Relaxed structures: Fm-3m RbCl(110) on Fm-3m PbTe(110)

1 cell of RbCl(110) on 1 of PbTe(110), with [1-10] along [1-10]; the film is strained by −0.7% and −0.7% in the plane and +0.6% along its normal. The learned potential PET-MAD placed the film on the substrate, for up to three pairs of terminations. DFT then relaxed up to 6 Å on each side of the interface, with the rest of the substrate held and the rest of the film rigid, and the same atoms of each slab alone.

The interface (8 Cl, 10 Pb, 8 Rb and 10 Te atoms), relaxed in r2SCAN+rVV10:
36
Lattice="4.6017 0 0 0 6.5078 0 0 0 53.76" pbc="T T F"
Te 2.298 6.439 7.114
Pb 2.299 3.416 7.291
Pb 0 6.506 9.221
Te 4.599 3.228 9.344
Te 2.301 0 11.755
Pb 2.301 3.254 11.755
Pb 0 0 14.056
Te 0 3.254 14.056
Te 2.301 0 16.357
Pb 2.301 3.254 16.357
Pb 0 0 18.658
Te 0 3.254 18.658
Te 2.301 0 20.959
Pb 2.301 3.254 20.959
Pb 0 0 23.259
Te 0 3.254 23.259
Pb 2.302 3.254 25.652
Te 2.296 6.494 25.677
Pb 4.601 0.061 27.83
Te 0 3.228 27.803
Cl 2.286 0.07 30.24
Rb 2.3 3.326 30.492
Rb 4.585 0.076 32.636
Cl 4.598 3.332 32.766
Cl 2.293 0.079 35.029
Rb 2.293 3.333 35.029
Rb 4.594 0.079 37.361
Cl 4.594 3.333 37.361
Cl 2.293 0.079 39.692
Rb 2.293 3.333 39.692
Rb 4.594 0.079 42.024
Cl 4.594 3.333 42.024
Cl 2.29 0.083 44.411
Rb 2.298 3.337 44.381
Rb 4.588 0.078 46.616
Cl 0.001 3.331 46.621

The strained slab of Fm-3m RbCl(110) alone (8 Cl and 8 Rb atoms), relaxed in r2SCAN+rVV10:
16
Lattice="4.6017 0 0 0 6.5078 0 0 0 30.24" pbc="T T F"
Cl 2.283 0.08 7.024
Rb 2.296 3.335 7.046
Rb 4.581 0.084 9.26
Cl 4.593 3.337 9.254
Cl 2.291 0.08 11.624
Rb 2.291 3.334 11.624
Rb 4.592 0.08 13.956
Cl 4.592 3.334 13.956
Cl 2.291 0.08 16.288
Rb 2.291 3.334 16.288
Rb 4.592 0.08 18.62
Cl 4.592 3.334 18.62
Cl 2.288 0.084 21.007
Rb 2.297 3.338 20.977
Rb 4.587 0.079 23.212
Cl 0 3.332 23.216
